Relaxed surfaces of Co2GaSn (Fm-3m)

Miller indices refer to the conventional cell with roughly a = 6.0 Å. A slab's termination, or an adsorbate's site, needn't be the most stable one. Unless it was free, the lattice is the bulk crystal's, which may come from another functional.

A (110) slab (10 Co, 5 Ga and 5 Sn atoms, net moment 9.2 μB), relaxed in r2SCAN:
20
Lattice="4.2311 0 0 0 5.9837 0 0 0 22.7423" pbc="T T F"
Sn 0 2.992 6.916
Ga 0 0 7.126
Co 2.116 1.44 7.181
Co 2.116 4.543 7.181
Ga 2.116 2.992 9.185
Sn 2.116 0 9.285
Co 0 1.536 9.27
Co 0 4.448 9.27
Ga 0 0 11.371
Co 2.116 1.514 11.371
Sn 0 2.992 11.371
Co 2.116 4.47 11.371
Sn 2.116 0 13.458
Co 0 1.536 13.472
Co 0 4.448 13.472
Ga 2.116 2.992 13.558
Ga 0 0 15.616
Co 2.116 1.44 15.562
Co 2.116 4.543 15.562
Sn 0 2.992 15.826

A (331) slab (32 Co, 16 Ga and 16 Sn atoms, net moment 24.7 μB), relaxed in r2SCAN:
64
Lattice="8.4623 0 0 2.1156 9.2216 0 0 0 25.2621" pbc="T T F"
Sn 2.042 6.038 7.317
Ga 10.552 9.12 7.32
Sn 6.329 6.326 7.611
Co 4.041 7.498 7.748
Co 8.591 7.605 7.732
Co 8.407 4.827 8.202
Co 4.172 4.899 8.274
Ga 2.04 3.428 8.399
Ga 6.347 3.48 8.374
Co 8.472 1.998 8.795
Co 4.211 2.287 8.845
Sn 2.227 0.561 8.924
Sn 6.208 0.626 8.898
Co 6.352 8.248 9.494
Co 2.127 8.229 9.611
Ga 8.457 6.789 9.946
Ga 4.255 6.809 9.991
Co 2.087 5.438 10.212
Co 6.357 5.401 10.237
Sn 8.451 3.885 10.582
Sn 4.222 3.959 10.66
Co 2.101 2.381 10.889
Co 6.319 2.395 10.888
Ga 8.46 0.973 11.104
Ga 4.221 0.984 11.162
Co 8.465 8.799 11.431
Co 4.236 8.786 11.473
Sn 2.105 7.337 12.016
Sn 6.372 7.347 11.971
Co 4.249 5.9 12.318
Co 8.468 5.854 12.304
Ga 2.091 4.368 12.63
Ga 6.371 4.368 12.632
Co 4.214 2.837 12.944
Co 8.457 2.882 12.958
Sn 6.358 1.4 13.246
Sn 2.09 1.389 13.291
Co 2.113 9.159 13.831
Co 6.342 9.171 13.79
Ga 4.241 7.752 14.1
Ga 8.464 7.763 14.158
Co 2.143 6.341 14.374
Co 6.361 6.355 14.373
Sn 4.241 4.777 14.602
Sn 8.473 4.851 14.68
Co 2.105 3.335 15.025
Co 6.375 3.298 15.05
Ga 4.207 1.928 15.271
Ga 8.468 1.947 15.316
Co 6.335 0.508 15.651
Co 2.11 0.489 15.768
Sn 6.235 8.175 16.338
Co 4.252 6.449 16.417
Sn 2.254 8.11 16.364
Co 8.453 6.738 16.467
Ga 2.116 5.257 16.888
Ga 6.422 5.308 16.863
Co 4.291 3.838 16.988
Co 8.518 3.91 17.06
Co 8.334 1.131 17.531
Co 4.421 1.239 17.514
Sn 2.133 2.41 17.651
Sn 6.42 2.698 17.945
Ga 8.488 8.838 17.942

A (210) slab (32 Co, 16 Ga and 16 Sn atoms, net moment 30.9 μB), relaxed in r2SCAN:
64
Lattice="7.3286 0 0 -2.4429 10.9248 0 0 0 24.984" pbc="T T F"
Sn 0.409 6.574 6.846
Co 1.713 4.515 7.628
Co 2.872 6.629 7.587
Sn 6.013 0.554 7.659
Ga -0.347 3.31 7.889
Ga 2.178 8.936 7.908
Co 6.086 5.49 8.548
Co 4.811 2.661 8.628
Co -0.047 8.315 8.646
Co 3.623 0.043 8.675
Sn 2.309 2.193 8.86
Sn 4.844 7.755 8.902
Ga 3.716 4.856 9.098
Ga -1.246 10.421 9.061
Co 2.404 7.107 9.798
Co -0.039 1.588 9.863
Co 1.16 4.363 9.868
Co 3.657 9.899 9.873
Ga -0.009 6.563 10.378
Ga 4.858 1.105 10.504
Sn 6.05 3.825 10.555
Sn 1.185 9.323 10.603
Co 3.594 3.242 11.13
Co 4.869 6.079 11.075
Co -1.297 8.716 11.128
Co 2.419 0.619 11.174
Ga 1.224 2.718 11.786
Sn 2.471 5.445 11.802
Ga 3.678 8.188 11.764
Sn -2.424 10.923 11.867
Co 6.088 2.16 12.518
Co 0.019 4.942 12.466
Co 1.209 7.589 12.457
Co 2.455 10.437 12.527
Sn -1.241 7.103 13.117
Sn 3.636 1.656 13.182
Ga 4.883 4.383 13.198
Ga -0.014 9.838 13.22
Co 3.688 6.482 13.81
Co 1.238 1.022 13.909
Co 2.513 3.859 13.854
Co 4.961 9.31 13.856
Sn 0.057 3.276 14.43
Sn 2.48 8.702 14.381
Ga 1.249 5.996 14.48
Ga 6.116 0.539 14.606
Co 4.947 2.738 15.116
Co -1.183 5.513 15.121
Co 0.007 8.127 15.111
Co 1.26 10.919 15.186
Ga 2.391 2.245 15.886
Ga 4.91 7.605 15.923
Sn 3.798 4.908 16.124
Sn -1.18 10.271 16.082
Co 2.484 7.058 16.309
Co 3.712 9.711 16.338
Co 0.022 1.611 16.436
Co 1.296 4.44 16.356
Ga 6.454 3.791 17.095
Ga 1.487 9.09 17.076
Sn 0.095 6.547 17.325
Co 3.236 0.472 17.397
Co 4.394 2.586 17.356
Sn 5.698 0.527 18.138

A (211) slab (18 Co, 9 Ga and 9 Sn atoms, net moment 19.8 μB), relaxed in r2SCAN:
36
Lattice="4.2311 0 0 0 10.3641 0 0 0 24.0514" pbc="T T F"
Sn 2.116 5.161 6.724
Ga 2.116 10.2 7.029
Co 2.116 7.767 7.236
Co 2.116 2.672 7.398
Sn 0 1.426 8.116
Ga 0 6.658 8.077
Co 0 4.041 8.226
Co 0 9.13 8.232
Co 2.116 5.952 9.391
Co 2.116 0.813 9.617
Ga 2.116 3.427 9.634
Sn 2.116 8.58 9.654
Co 0 2.508 10.717
Sn 0 5.17 10.695
Ga 0 10.337 10.814
Co 0 7.764 10.887
Sn 2.116 1.727 12.026
Co 2.116 4.33 11.969
Ga 2.116 6.909 12.026
Co 2.116 9.489 12.082
Ga 0 3.482 13.237
Co 0 6.055 13.164
Co 0 0.947 13.335
Sn 0 8.649 13.357
Ga 2.116 0.027 14.417
Co 2.116 2.641 14.434
Sn 2.116 5.239 14.397
Co 2.116 7.867 14.66
Co 0 4.688 15.819
Co 0 9.777 15.826
Sn 0 2.029 15.935
Ga 0 7.16 15.974
Co 2.116 0.782 16.653
Co 2.116 6.052 16.816
Ga 2.116 3.619 17.022
Sn 2.116 8.658 17.327
